Relaxed structures from a DFT study of an O vacancy near the interface of amorphous HfO2 on amorphous InGa3Zn2O8

They can include metastable forms and reference structures, such as a clean host or a free molecule. Learned potentials proposed many of the starting structures, and made any amorphous part.

A periodic cell (Ga30Hf40In10O159Zn20, charge +1, net moment 1 μB), relaxed in HSE06:
259
Lattice="11 0 0 0 11 0 0 0 25.96" pbc="T T T"
O 8.143 1.29 0.066
Ga 0.861 4.829 0.144
O 5.741 8.752 0.297
O 0.653 1.276 0.441
Ga 1.669 9.304 0.446
O 4.147 -0.001 0.643
O 0.433 7.936 0.622
O 4.318 5.743 0.75
O 10.011 5.762 0.76
O 3.216 8.337 0.874
Zn 4.667 1.86 1.015
In 9.697 2.345 1.181
O 7.832 9.614 1.266
Zn 7.398 0.47 1.672
O 7.181 5.94 1.686
Zn 6.982 7.892 1.703
O 1.536 5.371 1.796
Ga 4.527 9.55 1.814
In 9.882 9.677 1.78
O 1.008 10.246 1.94
Zn 5.589 4.828 2.004
Ga 1.368 1.225 2.182
Ga 0.141 6.865 2.189
O 3.088 1.859 2.286
O 5.563 2.912 2.396
O 8.552 3.579 2.431
O 9.369 7.683 2.445
O 9.313 0.655 2.457
In 3.229 6.694 2.471
O 0.296 2.734 2.641
Ga 8.826 5.414 2.571
O 5.144 7.923 2.818
O 5.914 0.029 2.893
O 1.501 7.735 3.131
Ga 0.829 4.32 3.339
O 3.416 9.914 3.348
Zn 7.155 2.884 3.498
Zn 3.637 3.255 3.487
O 4.299 5.106 3.518
O 10.523 5.568 3.464
Zn 4.081 0.662 3.668
Ga 1.537 9.536 3.712
O 1.2 0.624 4.093
O 10.305 9.571 4.066
O 8.124 6.017 4.274
In 10.097 0.624 4.455
In 9.027 7.909 4.516
Ga 6.801 10.611 4.453
O 2.1 4.213 4.627
O 7.056 8.824 4.621
Ga 5.358 7.844 4.654
O 8.077 0.927 4.936
O 3.376 7.033 4.915
O 3.746 1.928 5.104
O 6.585 3.528 5.17
Ga 3.549 5.251 5.288
Ga 7.168 5.186 5.56
O 1.649 9.361 5.597
O 5.796 6.403 5.708
O 5.88 0.248 5.916
In 1.929 1.215 5.982
Zn 5.03 2.883 6.228
Ga 2.781 8.127 6.232
O 4.611 8.715 6.365
O 10.819 0.352 6.536
O 9.743 7.881 6.45
Zn 10.998 9.334 6.646
Ga 7.472 1.14 6.725
Ga 10.513 3.455 6.654
O 4.073 4.516 6.891
Ga 4.802 10.399 7.114
O 1.1 2.655 7.236
O 7.924 5.227 7.264
O 3.085 0.05 7.361
O 10.545 5.142 7.353
Zn 5.703 7.265 7.409
O 9.109 2.372 7.471
O 6.324 2.309 7.579
Ga 9.145 6.613 7.632
O 2.07 7.438 7.756
O 8.324 10.792 7.755
Ga 9.913 0.708 8.156
O 7.434 7.679 8.219
Zn 0.943 5.909 8.323
O 0.452 9.805 8.629
O 5.823 10.433 8.608
In 7.728 3.626 8.652
Ga 4.238 4.691 8.829
Ga 7.489 9.446 8.844
O 4.586 6.677 8.896
Ga 2.229 10.364 8.871
Zn 1.784 2.687 8.981
Zn 5.509 1.555 9.206
O 3.788 2.893 9.159
O 10.23 6.922 9.22
Ga 2.891 7.412 9.479
O 3.493 9.208 9.548
O 6.054 4.646 9.592
O 2.412 5.49 9.63
O 1.967 0.803 9.934
O 9.926 1.03 9.989
Ga 10.763 8.716 9.997
O 7.221 2.087 10.077
O 8.984 9.355 10.109
In 6.356 6.666 10.196
O 8.894 4.191 10.428
O 6.455 8.862 10.471
O 1.374 7.861 10.616
O 1.156 3.17 10.736
Ga 9.584 5.894 10.683
Ga 4.891 9.911 10.659
O 4.849 0.729 10.787
Ga 8.351 0.981 11.006
Zn 0.497 0.473 11.098
In 3.315 2.016 11.187
O 8.179 6.892 11.167
Ga 1.874 4.809 11.427
Zn 7.267 3.522 11.535
O 3.572 4.029 11.709
O 10.993 5.338 11.706
Ga 7.983 8.852 11.659
O 5.113 6.678 11.868
O 0.115 9.628 11.855
In 10.305 3.189 12.045
O 7.747 10.729 12.201
O 4.516 9.372 12.356
O 8.395 2.149 12.494
Ga 4.768 5.065 12.541
Ga 1.159 8.061 12.5
O 0.013 1.322 12.784
O 2.136 6.343 12.837
O 2.828 0.975 12.913
O 6.29 4.155 12.991
Zn 5.711 8.082 13.162
O 1.303 3.739 13.314
O 7.61 8.292 13.34
O 10.62 7.416 13.418
Zn 10.43 10.475 13.46
Zn 3.486 10.257 13.599
O 9.741 4.222 13.863
Hf 0.285 5.533 13.888
Hf 7.458 0.841 14.088
Hf 1.574 1.952 14.098
O 2.129 8.639 14.067
O 4.358 5.255 14.394
Zn 8.946 7.505 14.47
O 5.757 2.061 14.727
Hf 3.214 6.932 14.702
O 8.984 10.736 14.729
Hf 5.825 4.048 15.046
O 4.95 7.959 14.951
O 0.608 10.893 15.061
O 6.168 10.649 15.251
O 8.482 2.172 15.363
O 1.712 5.665 15.37
O 3.021 2.415 15.513
O 3.368 10.582 15.507
O 0.364 2.312 15.718
O 7.403 5.074 15.655
O 10.15 5.952 15.661
Hf 9.221 4.099 15.876
Hf 9.979 0.912 16.111
Hf 4.636 1.007 16.114
O 7.999 7.943 16.091
Hf 1.633 9.495 16.12
Hf 6.193 8.883 16.389
O 2.731 7.677 16.594
O 0.054 8.155 16.665
O 5.474 4.001 17.057
O 10.999 4.125 17.148
Hf 0.754 6.245 17.068
Hf 1.849 3.01 17.157
O 5.522 7.209 17.543
O 10.165 10.431 17.483
O 5.996 1.239 17.61
Hf 9.183 8.568 17.635
O 8.489 4.334 17.822
Hf 6.838 5.621 17.8
O 7.537 9.745 17.831
O 3.553 1.911 17.894
O 9.562 1.876 17.908
O 4.988 9.732 17.895
O 2.251 10.069 17.877
O 2.234 4.851 18.009
Hf 3.712 8.108 18.431
O 1.105 1.732 18.509
O 8.253 6.93 18.627
Hf 5.33 2.845 18.813
O 10.797 5.788 18.888
Hf 10.075 3.681 18.977
O 1.683 7.53 18.988
Hf 6.437 10.926 19.176
Hf 10.11 0.436 19.256
Hf 2.723 0.498 19.291
O 6.144 4.78 19.477
O 10.153 8.486 19.475
O 3.871 6.466 19.676
O 6.964 2.145 19.834
Hf 1.809 5.634 19.902
O 4.684 0.932 19.98
O 3.302 9.426 20.096
O 0.834 10.788 20.134
O 8.379 10.805 20.099
Hf 9.479 6.636 20.248
O 0.794 3.883 20.295
O 9.932 2.087 20.471
O 4.253 3.428 20.455
O 9.004 4.633 20.534
Hf 0.997 8.793 20.521
O 6.172 9.652 20.807
O 2.414 1.578 21.131
Hf 4.756 5.318 21.182
Hf 7.583 3.317 21.34
O 0.37 6.776 21.252
Hf 0.625 2.289 21.544
O 8.218 7.595 21.52
O 2.666 5.566 21.721
O 10.307 9.52 21.845
Hf 8.11 9.605 21.754
Hf 4.413 9.041 21.858
Hf 4.247 1.987 22.001
O 5.249 7.147 22.047
O 6.683 4.983 22.064
O 2.289 8.406 22.111
O 4.346 10.946 22.522
O 6.245 2.167 22.56
O 4.253 3.958 22.918
O 8.691 2.798 22.956
Hf 1.605 6.726 23.037
Hf 7.091 6.786 23.09
O 0.409 0.933 23.226
O 0.542 3.424 23.163
O 6.844 8.833 23.311
O 8.652 10.596 23.475
O 9.01 5.986 23.567
Hf 10.715 10.103 23.706
O 0.252 8.124 23.843
O 3.199 1.652 24.016
Hf 9.724 4.185 23.985
O 4.136 8.873 23.996
O 3.078 6.29 24.372
Hf 7.046 2.152 24.493
O 0.382 5.717 24.517
O 5.791 5.998 24.605
Hf 3.99 10.814 24.556
Hf 1.311 2.06 24.711
O 6.118 0.23 24.756
Hf 4.104 4.434 24.801
O 1.836 10.294 24.881
O 8.031 3.886 25.143
Hf 7.534 9.694 25.086
Hf 10.012 7.26 25.196
O 7.963 7.523 25.193
O 5.396 2.959 25.434
Hf 4.471 7.432 25.373
O 2.324 3.756 25.485
O 9.708 9.483 25.456
O 10.697 3.387 25.602
Zn 7.393 5.552 25.78

A periodic cell (Ga30Hf40In10O159Zn20, charge +1, net moment 1 μB), relaxed in HSE06:
259
Lattice="11 0 0 0 11 0 0 0 25.96" pbc="T T T"
O 8.136 1.301 0.066
Ga 0.845 4.84 0.138
O 5.73 8.737 0.324
O 0.649 1.28 0.437
Ga 1.66 9.302 0.438
O 0.431 7.927 0.601
O 4.134 10.982 0.635
O 10.011 5.769 0.737
O 4.301 5.747 0.789
O 3.199 8.33 0.882
Zn 4.678 1.836 1.009
In 9.691 2.351 1.179
O 7.815 9.639 1.254
Zn 7.38 0.484 1.67
O 7.16 5.925 1.703
Zn 7.003 7.894 1.711
O 1.524 5.372 1.805
Ga 4.529 9.54 1.817
In 9.866 9.705 1.762
O 0.992 10.243 1.923
Zn 5.55 4.837 2.023
Ga 1.369 1.222 2.176
Ga 0.079 6.88 2.162
O 3.102 1.823 2.284
O 5.603 2.919 2.403
O 9.324 7.721 2.423
O 9.309 0.671 2.453
O 8.539 3.547 2.464
In 3.186 6.726 2.489
O 0.325 2.755 2.617
Ga 8.766 5.377 2.611
O 5.123 7.884 2.833
O 5.87 0.013 2.874
O 1.435 7.728 3.143
Ga 0.805 4.354 3.29
O 3.378 9.867 3.344
O 10.467 5.577 3.422
Zn 3.854 3.142 3.458
Zn 7.2 2.793 3.584
O 4.066 5.019 3.567
Zn 4.019 0.595 3.711
Ga 1.47 9.53 3.712
O 1.17 0.619 4.072
O 10.301 9.586 4.052
O 8.101 6.03 4.288
Ga 6.773 10.617 4.439
In 10.063 0.636 4.472
In 9.017 7.926 4.506
O 7.048 8.834 4.593
Ga 5.356 7.84 4.668
O 8.013 0.988 4.858
O 1.707 4.456 4.92
O 3.356 7.056 4.924
O 3.678 1.947 5.082
O 6.493 3.564 5.156
Ga 3.417 5.272 5.34
Ga 7.163 5.181 5.583
O 1.645 9.414 5.61
O 5.79 6.4 5.719
O 5.85 0.26 5.891
In 1.902 1.065 6.004
Ga 0.278 3.9 6.177
Ga 2.791 8.177 6.243
Zn 4.948 2.904 6.251
O 9.731 7.917 6.435
O 4.631 8.725 6.359
O 10.806 0.361 6.538
Ga 7.442 1.184 6.722
Zn 10.987 9.348 6.701
O 3.994 4.536 6.911
Ga 4.841 10.398 7.136
O 1.24 2.662 7.167
O 7.994 5.222 7.247
O 10.729 5.276 7.218
O 3.112 0.01 7.388
O 8.898 2.281 7.393
Zn 5.713 7.268 7.415
O 6.209 2.304 7.574
Ga 9.2 6.601 7.591
O 8.305 10.72 7.675
O 2.134 7.485 7.783
Ga 9.804 0.805 8.089
O 7.445 7.652 8.227
Zn 0.97 5.998 8.413
In 7.755 3.594 8.601
O 0.507 9.75 8.633
O 5.837 10.414 8.635
Ga 7.517 9.428 8.825
Ga 4.242 4.7 8.853
O 4.611 6.676 8.906
Ga 2.253 10.342 8.908
Zn 1.768 2.691 8.964
Zn 5.478 1.586 9.218
O 3.772 2.916 9.187
O 10.238 6.896 9.21
Ga 2.939 7.427 9.516
O 6.082 4.64 9.575
O 3.518 9.213 9.616
O 2.441 5.515 9.67
O 1.957 0.812 9.921
O 9.898 1.028 9.942
Ga 10.78 8.716 10.004
O 7.209 2.09 10.062
O 9.006 9.334 10.105
In 6.387 6.661 10.188
O 8.908 4.178 10.409
O 6.484 8.854 10.477
O 1.376 7.845 10.628
O 1.149 3.179 10.721
Ga 9.585 5.88 10.678
Ga 4.941 9.927 10.674
O 4.845 0.744 10.795
Ga 8.339 0.992 10.991
Zn 0.462 0.483 11.055
In 3.295 2.016 11.189
O 8.196 6.881 11.186
Ga 1.877 4.805 11.441
Zn 7.247 3.533 11.493
O 3.571 4.024 11.733
O 10.997 5.345 11.71
Ga 8.003 8.849 11.658
O 5.12 6.682 11.856
O 0.126 9.635 11.852
In 10.29 3.199 12.036
O 7.763 10.731 12.191
O 4.577 9.405 12.38
O 8.379 2.158 12.483
Ga 4.773 5.072 12.537
Ga 1.162 8.065 12.506
O 0.003 1.328 12.757
O 2.817 0.971 12.917
O 2.143 6.345 12.852
O 6.301 4.166 12.978
Zn 5.73 8.074 13.162
O 1.299 3.738 13.307
O 7.628 8.298 13.344
O 10.633 7.421 13.432
Zn 10.426 10.488 13.444
Zn 3.497 10.261 13.597
O 9.74 4.227 13.863
Hf 0.289 5.534 13.889
Hf 7.455 0.846 14.073
Hf 1.555 1.947 14.091
O 2.141 8.646 14.067
O 4.372 5.258 14.396
Zn 8.953 7.501 14.473
O 5.749 2.065 14.713
Hf 3.219 6.929 14.704
O 8.984 10.744 14.718
Hf 5.845 4.052 15.03
O 4.957 7.955 14.951
O 0.609 10.909 15.056
O 6.17 10.656 15.253
O 8.469 2.175 15.358
O 1.717 5.659 15.376
O 2.998 2.404 15.511
O 3.374 10.581 15.51
O 0.333 2.332 15.704
O 7.416 5.079 15.654
O 10.156 5.952 15.665
Hf 9.232 4.093 15.875
Hf 9.969 0.915 16.105
Hf 4.634 1.015 16.105
O 7.996 7.942 16.092
Hf 1.635 9.502 16.111
Hf 6.193 8.887 16.384
O 2.729 7.68 16.594
O 0.055 8.16 16.663
O 5.482 4 17.046
Hf 0.756 6.251 17.068
Hf 1.842 3.014 17.151
O 0 4.129 17.157
O 5.52 7.21 17.542
O 10.161 10.434 17.479
O 5.989 1.24 17.607
Hf 9.182 8.569 17.632
O 8.49 4.336 17.822
Hf 6.839 5.622 17.79
O 7.537 9.748 17.829
O 3.55 1.921 17.892
O 9.555 1.879 17.906
O 4.989 9.73 17.901
O 2.25 10.069 17.873
O 2.235 4.852 18.012
Hf 3.712 8.11 18.427
O 1.1 1.73 18.498
O 8.252 6.932 18.627
Hf 5.327 2.849 18.805
O 10.796 5.791 18.891
Hf 10.069 3.683 18.977
O 1.681 7.531 18.986
Hf 6.43 10.924 19.17
Hf 10.103 0.436 19.252
Hf 2.718 0.501 19.283
O 6.139 4.784 19.471
O 10.15 8.49 19.474
O 3.869 6.471 19.677
O 6.958 2.148 19.831
Hf 1.804 5.634 19.9
O 4.678 0.933 19.979
O 3.297 9.427 20.095
O 0.829 10.791 20.129
O 8.372 10.806 20.097
Hf 9.474 6.639 20.246
O 0.791 3.883 20.296
O 9.926 2.086 20.469
O 4.253 3.429 20.454
O 9 4.635 20.538
Hf 0.997 8.795 20.516
O 6.165 9.651 20.806
O 2.408 1.579 21.127
Hf 4.752 5.32 21.174
Hf 7.576 3.319 21.336
O 0.368 6.78 21.253
Hf 0.619 2.288 21.541
O 8.209 7.594 21.523
O 2.664 5.567 21.721
Hf 8.102 9.605 21.75
O 10.298 9.526 21.84
Hf 4.407 9.04 21.857
Hf 4.242 1.984 21.994
O 6.674 4.984 22.064
O 5.24 7.145 22.052
O 2.288 8.41 22.112
O 4.337 10.943 22.523
O 6.237 2.168 22.56
O 4.245 3.954 22.92
O 8.68 2.8 22.957
Hf 1.603 6.729 23.034
Hf 7.077 6.787 23.091
O 0.404 0.935 23.223
O 0.531 3.424 23.161
O 6.836 8.832 23.312
O 8.641 10.598 23.472
O 8.999 5.992 23.567
Hf 10.707 10.107 23.698
O 0.246 8.128 23.833
O 3.189 1.656 24.018
Hf 9.714 4.189 23.98
O 4.137 8.867 24.006
O 3.069 6.285 24.385
Hf 7.038 2.158 24.492
O 0.375 5.717 24.5
O 5.775 5.992 24.619
Hf 3.971 10.812 24.553
Hf 1.302 2.068 24.707
O 6.109 0.233 24.761
Hf 4.094 4.431 24.796
O 1.829 10.289 24.872
O 8.021 3.893 25.142
Hf 7.523 9.7 25.08
Hf 10.001 7.263 25.179
O 7.948 7.522 25.202
O 5.387 2.959 25.447
Hf 4.459 7.428 25.388
O 9.698 9.484 25.448
O 2.311 3.764 25.487
O 10.684 3.391 25.598
Zn 7.385 5.557 25.789

A periodic cell (Ga30Hf40In10O159Zn20), relaxed in HSE06:
259
Lattice="11 0 0 0 11 0 0 0 25.96" pbc="T T T"
O 6.216 8.365 0.01
Ga 0.843 4.832 0.144
O 0.65 1.392 0.499
Ga 1.764 9.375 0.584
O 4.476 5.738 0.727
O 4.256 10.986 0.684
O 10.251 5.829 0.936
O 0.389 8.142 0.905
O 3.392 8.452 0.903
Zn 4.702 1.892 1.015
In 9.773 2.429 1.198
O 7.686 9.938 1.262
O 1.792 5.483 1.635
Zn 7.273 0.817 1.664
O 7.158 5.794 1.698
Zn 7.026 7.927 1.776
In 9.758 9.713 1.79
O 1.073 10.372 2.005
O 6.161 2.603 2.145
Zn 5.658 4.559 2.065
Ga 4.48 9.765 2.101
Ga 1.379 1.295 2.248
O 3.118 2.045 2.251
Ga 0.484 6.721 2.271
O 8.928 7.733 2.349
In 3.453 6.739 2.429
O 9.364 0.755 2.477
Ga 8.862 5.566 2.549
O 0.515 3.001 2.635
O 8.861 3.675 2.635
Zn 2.515 3.857 2.777
O 5.203 8.072 2.847
O 5.771 0.042 2.982
O 1.725 7.791 3.126
O 4.209 4.925 3.377
O 3.353 10.146 3.515
Zn 7.442 2.844 3.617
O 10.55 5.784 3.561
Zn 4.05 1.006 3.733
Ga 1.539 9.577 3.728
O 10.302 9.494 3.936
O 1.113 0.731 4.145
Ga 0.079 4.067 4.174
O 8.137 5.991 4.303
In 10.052 0.519 4.483
In 9.018 7.871 4.497
Ga 6.737 10.631 4.467
O 1.898 4.389 4.613
Ga 5.404 7.871 4.711
O 7.076 8.867 4.691
O 8.039 0.96 4.909
O 3.498 6.958 4.888
O 6.568 3.531 5.134
Ga 3.488 5.114 5.178
O 3.64 1.938 5.309
Ga 7.167 5.169 5.576
O 1.593 9.274 5.589
O 5.872 6.436 5.725
O 5.87 0.267 5.956
In 1.875 1.202 6.059
Zn 5.002 2.901 6.21
Ga 2.78 8.048 6.165
O 9.726 7.868 6.446
O 4.587 8.713 6.36
O 10.759 0.268 6.529
Ga 10.461 3.509 6.538
Ga 7.439 1.167 6.732
Zn 0.022 9.26 6.748
O 4.069 4.555 6.851
Ga 4.757 10.403 7.11
O 0.921 2.571 7.31
O 7.9 5.222 7.284
O 9.062 2.389 7.389
O 10.488 5.122 7.441
Zn 5.685 7.255 7.424
O 3.028 10.981 7.392
O 6.295 2.345 7.582
Ga 9.121 6.611 7.645
O 2.062 7.422 7.727
O 8.288 10.83 7.776
Ga 9.883 0.776 8.12
O 7.421 7.685 8.23
Zn 0.92 5.908 8.317
O 5.783 10.421 8.61
In 7.716 3.625 8.655
O 0.454 9.77 8.663
Ga 4.218 4.683 8.787
Ga 7.462 9.457 8.843
O 4.562 6.668 8.895
Ga 2.218 10.334 8.922
Zn 1.729 2.695 8.989
O 3.735 2.897 9.136
Zn 5.483 1.552 9.188
O 10.199 6.945 9.24
Ga 2.867 7.399 9.469
O 6.022 4.638 9.585
O 2.383 5.483 9.619
O 3.476 9.183 9.607
O 1.943 0.796 9.952
O 9.909 1.048 9.967
Ga 10.73 8.71 10.023
O 7.204 2.072 10.062
O 8.95 9.372 10.121
In 6.327 6.655 10.199
O 8.867 4.183 10.434
O 6.43 8.849 10.473
O 1.355 7.841 10.62
Ga 9.559 5.886 10.682
Ga 4.882 9.91 10.682
O 4.823 0.732 10.77
O 1.128 3.164 10.757
Ga 8.329 0.955 10.987
Zn 0.462 0.468 11.097
In 3.29 2.013 11.181
O 8.15 6.88 11.169
Ga 1.849 4.819 11.414
Zn 7.243 3.493 11.539
O 3.538 4.025 11.701
O 10.974 5.337 11.699
Ga 7.953 8.834 11.663
O 0.089 9.615 11.839
O 5.094 6.68 11.879
In 10.285 3.166 12.031
O 7.698 10.716 12.188
O 4.555 9.407 12.4
O 8.381 2.119 12.476
Ga 4.739 5.059 12.528
Ga 1.144 8.044 12.496
O 0 1.301 12.798
O 2.111 6.323 12.833
O 2.82 0.965 12.916
O 6.236 4.114 12.976
Zn 5.705 8.071 13.191
O 1.279 3.73 13.339
O 10.605 7.421 13.42
O 7.61 8.276 13.354
Zn 10.397 10.434 13.454
Zn 3.454 10.238 13.622
O 9.713 4.206 13.818
Hf 0.254 5.529 13.878
Hf 7.421 0.802 14.075
Hf 1.57 1.95 14.093
O 2.122 8.621 14.053
O 4.306 5.239 14.375
Zn 8.929 7.494 14.517
O 5.736 2.018 14.706
Hf 3.186 6.921 14.708
O 8.932 10.685 14.712
Hf 5.741 4.008 15.042
O 4.928 7.933 14.967
O 0.532 10.779 15.059
O 8.48 2.129 15.329
O 6.137 10.614 15.273
O 1.664 5.681 15.373
O 3.032 2.436 15.498
O 3.305 10.579 15.528
O 7.326 5.046 15.607
O 10.082 5.941 15.626
O 0.408 2.178 15.755
Hf 9.137 4.083 15.812
Hf 9.944 0.837 16.103
Hf 4.608 0.982 16.108
O 7.961 7.893 16.145
Hf 1.579 9.447 16.15
Hf 6.165 8.847 16.427
O 2.716 7.674 16.599
O 0.003 8.098 16.717
O 5.41 3.92 17.03
O 10.952 4.097 17.062
Hf 0.675 6.186 17.084
Hf 1.825 2.968 17.151
O 10.092 10.367 17.497
O 5.941 1.186 17.618
O 5.486 7.164 17.55
O 8.442 4.253 17.727
Hf 9.131 8.473 17.74
Hf 6.841 5.593 17.808
O 9.523 1.816 17.884
O 3.493 1.856 17.886
O 4.94 9.683 17.927
O 7.482 9.667 17.907
O 2.151 10.074 17.895
O 2.166 4.805 18.014
Hf 3.683 8.054 18.437
O 1.049 1.755 18.558
O 8.236 6.82 18.679
Hf 5.268 2.814 18.804
Hf 10.052 3.624 18.91
O 10.749 5.735 18.921
O 1.651 7.487 18.989
Hf 6.389 10.906 19.208
Hf 10.058 0.398 19.25
Hf 2.661 0.479 19.313
O 6.069 4.731 19.424
O 10.123 8.405 19.547
O 3.823 6.415 19.66
O 6.897 2.071 19.813
Hf 1.766 5.594 19.92
O 4.612 0.909 19.988
O 3.254 9.39 20.095
O 8.345 10.78 20.113
O 0.762 10.757 20.171
O 0.724 3.869 20.34
O 8.857 4.497 20.291
O 4.176 3.414 20.434
Hf 9.445 6.477 20.449
O 9.874 2.05 20.455
Hf 0.953 8.745 20.504
O 6.118 9.72 20.913
O 2.353 1.562 21.144
Hf 4.717 5.301 21.173
Hf 7.576 3.242 21.293
O 0.389 6.768 21.274
O 8.04 7.655 21.329
Hf 0.557 2.254 21.542
O 2.643 5.58 21.744
Hf 8.068 9.601 21.79
Hf 4.357 9.033 21.871
O 10.246 9.433 21.93
Hf 4.202 1.983 21.999
O 6.61 4.893 21.977
O 5.255 7.16 22.006
O 2.26 8.422 22.14
O 6.209 2.138 22.529
O 9.105 5.7 22.524
O 4.244 10.948 22.545
O 8.694 2.756 22.916
O 4.213 3.942 22.895
Hf 7.196 6.66 22.953
Hf 1.607 6.754 23.066
O 0.486 3.42 23.151
O 0.392 0.906 23.261
O 7.072 8.709 23.431
O 8.629 10.706 23.48
Hf 10.625 10.117 23.728
Hf 9.668 4.3 23.831
O 3.149 1.686 24.032
O 0.349 8.197 24.008
O 4.205 8.911 24.023
Hf 7.086 2.213 24.435
O 3.057 6.326 24.409
O 0.266 5.77 24.492
O 5.743 5.954 24.459
Hf 3.916 10.849 24.579
O 6.081 0.299 24.739
Hf 1.258 2.118 24.712
Hf 4.112 4.459 24.769
O 8.387 6.757 24.764
O 7.977 4.007 24.941
O 1.892 10.347 25.006
Hf 7.455 9.871 25.11
O 5.39 2.998 25.419
Hf 10.164 7.335 25.396
Hf 4.57 7.437 25.353
O 2.3 3.793 25.453
O 9.568 9.403 25.473
O 10.634 3.471 25.553
Zn 7.196 5.529 25.786
O 8.218 1.418 25.944
